Relaxed crystal structures

DyCu4Zn2 (I4/mmm), relaxed in r2SCAN:
{"group": "I4/mmm", "cell": {"a": 6.378, "c": 4.933}, "sites": [["Dy", "2a", 0, 0, 0], ["Cu", "8h", 0.3099, 0.3099, 0], ["Zn", "4d", 0, 0.5, 0.25]]}

Cu5Zn2Ge (I4/mmm), relaxed in r2SCAN:
{"group": "I4/mmm", "cell": {"a": 3.783, "c": 13.867}, "sites": [["Cu", "2a", 0, 0, 0], ["Cu", "8g", 0, 0.5, 0.1242], ["Zn", "4e", 0, 0, 0.2469], ["Ge", "2b", 0, 0, 0.5]]}

Cu5Zn2Ge (Pm), relaxed in r2SCAN:
{"group": "Pm", "cell": {"a": 5.204, "b": 4.201, "c": 4.551, "beta": 89.77}, "sites": [["Ge", "1a", 0, 0, 0], ["Cu", "1a", 0.5078, 0, 0.0156], ["Cu", "1a", 0.2644, 0, 0.5158], ["Cu", "1a", 0.7597, 0, 0.5076], ["Zn", "1b", 0.2702, 0.5, 0.1951], ["Cu", "1b", 0.7662, 0.5, 0.1834], ["Cu", "1b", 0.0146, 0.5, 0.6828], ["Zn", "1b", 0.522, 0.5, 0.6807]]}

Cu5Zn2Ge (I4/mmm), relaxed in revTPSS:
{"group": "I4/mmm", "cell": {"a": 3.697, "c": 14.234}, "sites": [["Cu", "2a", 0, 0, 0], ["Cu", "8g", 0, 0.5, 0.1243], ["Zn", "4e", 0, 0, 0.2478], ["Ge", "2b", 0, 0, 0.5]]}

CeCu2Zn3 (P6/mmm), relaxed in r2SCAN:
{"group": "P6/mmm", "cell": {"a": 5.198, "c": 4.2}, "sites": [["Ce", "1a", 0, 0, 0], ["Cu", "2c", "1/3", "2/3", 0], ["Zn", "3g", 0.5, 0, 0.5]]}

Sr3Cu4Zn4 (Immm), relaxed in r2SCAN:
{"group": "Immm", "cell": {"a": 4.349, "b": 4.33, "c": 24.922}, "sites": [["Sr", "2a", 0, 0, 0], ["Sr", "4j", 0.5, 0, 0.3503], ["Cu", "4i", 0, 0, 0.4505], ["Cu", "4j", 0.5, 0, 0.2008], ["Zn", "4i", 0, 0, 0.2494], ["Zn", "4j", 0.5, 0, 0.1005]]}

Sr3Cu4Zn4 (Immm), relaxed in r2SCAN:
{"group": "Immm", "cell": {"a": 14.38, "b": 7.141, "c": 4.362}, "sites": [["Sr", "2d", 0.5, 0, 0.5], ["Sr", "4e", 0.1339, 0, 0], ["Zn", "8n", 0.3324, 0.1826, 0], ["Cu", "4f", 0.2148, 0.5, 0], ["Cu", "4h", 0, 0.1734, 0.5]]}

Sr3Cu4Zn4 (C2/m), no spin, relaxed in r2SCAN:
{"group": "I2/m", "cell": {"a": 14.857, "b": 4.248, "c": 7.423, "beta": 97.18}, "sites": [["Sr", "2a", 0, 0, 0], ["Sr", "4i", 0.1419, 0, 0.5388], ["Zn", "4i", 0.3249, 0, 0.2871], ["Zn", "4i", 0.3597, 0, 0.6327], ["Cu", "4i", 0.2039, 0, 0.021], ["Cu", "4i", 0.4918, 0, 0.1653]]}

Cu6Zn2Ge (P-1), relaxed in r2SCAN:
{"group": "P-1", "cell": {"a": 4.458, "b": 4.494, "c": 6.864, "alpha": 72.36, "beta": 70.96, "gamma": 59.96}, "sites": [["Cu", "2i", 0.1004, 0.785, 0.6652], ["Cu", "2i", 0.3319, 0.3334, 0.9992], ["Cu", "2i", 0.4388, 0.1127, 0.6657], ["Zn", "2i", 0.2382, 0.5434, 0.3407], ["Ge", "1a", 0, 0, 0]]}

Cu6Zn2Ge (Cmcm), relaxed in r2SCAN:
{"group": "Cmcm", "cell": {"a": 7.788, "b": 4.49, "c": 12.671}, "sites": [["Ge", "4c", 0, 0.1838, 0.25], ["Cu", "8g", 0.3321, 0.1749, 0.25], ["Zn", "8f", 0, 0.8208, 0.0812], ["Cu", "16h", 0.3314, 0.8309, 0.0823]]}
